Relaxed surfaces of Sr3AlP3 (Cmce)

Miller indices refer to the conventional cell with roughly a = 18.7 Å, b = 6.4 Å, c = 12.4 Å. A slab's termination, or an adsorbate's site, needn't be the most stable one. Unless it was free, the lattice is the bulk crystal's, which may come from another functional.

A (001) slab (4 Al, 12 P and 12 Sr atoms), relaxed in r2SCAN+rVV10:
28
Lattice="6.4345 0 0 3.2173 9.3213 0 0 0 25.3701" pbc="T T F"
Sr 5.294 0 7.702
P 4.549 2.922 8.131
Sr 1.22 3.382 8.063
Sr 4.438 5.939 8.063
P 7.766 6.399 8.131
P 1.882 0 8.304
Al 3.215 1.548 9.568
Al 6.432 7.773 9.568
P 4.542 0 10.838
P 1.918 2.947 11.044
P 5.135 6.375 11.044
Sr 5.217 3.281 11.237
Sr 8.435 6.04 11.237
Sr 1.085 0 11.456
Sr 4.303 0 13.914
Sr 2 3.281 14.133
Sr 5.217 6.04 14.133
P 5.135 2.947 14.327
P 8.352 6.375 14.327
P 1.325 0 14.532
Al 6.432 1.548 15.802
Al 3.215 7.773 15.802
P 5.099 0 17.067
P 1.331 2.922 17.239
P 4.549 6.399 17.239
Sr 4.438 3.382 17.307
Sr 7.655 5.939 17.307
Sr 2.077 0 17.668

A (100) slab (8 Al, 24 P and 24 Sr atoms), relaxed in r2SCAN+rVV10:
56
Lattice="6.4345 0 0 0 12.3721 0 0 0 31.3274" pbc="T T F"
Sr 1.225 1.702 7.766
Sr 4.443 4.484 7.766
Sr 1.992 7.888 7.766
Sr 5.209 10.67 7.766
P 4.548 1.426 8.041
P 1.331 4.76 8.041
P 5.103 7.612 8.041
P 1.886 10.946 8.041
Al 3.217 0 9.418
Al 0 6.186 9.418
P 1.895 1.255 10.998
Sr 5.346 1.871 11.003
Sr 2.129 4.315 11.003
P 5.112 4.931 10.998
P 1.322 7.441 10.998
Sr 4.306 8.057 11.003
Sr 1.089 10.501 11.003
P 4.54 11.117 10.998
Al 3.217 0 12.567
Al 0 6.186 12.567
P 4.51 1.465 13.941
P 1.292 4.721 13.941
P 5.142 7.651 13.941
P 1.925 10.908 13.941
Sr 1.191 1.63 14.304
Sr 4.408 4.556 14.304
Sr 2.026 7.816 14.304
Sr 5.244 10.742 14.304
Sr 4.408 1.63 17.023
Sr 1.191 4.556 17.023
Sr 5.244 7.816 17.023
Sr 2.026 10.742 17.023
P 1.292 1.465 17.386
P 4.51 4.721 17.386
P 1.925 7.651 17.386
P 5.142 10.908 17.386
Al 0 0 18.76
Al 3.217 6.186 18.76
P 5.112 1.255 20.33
Sr 2.129 1.871 20.324
Sr 5.346 4.315 20.324
P 1.895 4.931 20.33
P 4.54 7.441 20.33
Sr 1.089 8.057 20.324
Sr 4.306 10.501 20.324
P 1.322 11.117 20.33
Al 0 0 21.91
Al 3.217 6.186 21.91
P 1.331 1.426 23.287
P 4.548 4.76 23.287
P 1.886 7.612 23.287
P 5.103 10.946 23.287
Sr 4.443 1.702 23.562
Sr 1.225 4.484 23.562
Sr 5.209 7.888 23.562
Sr 1.992 10.67 23.562
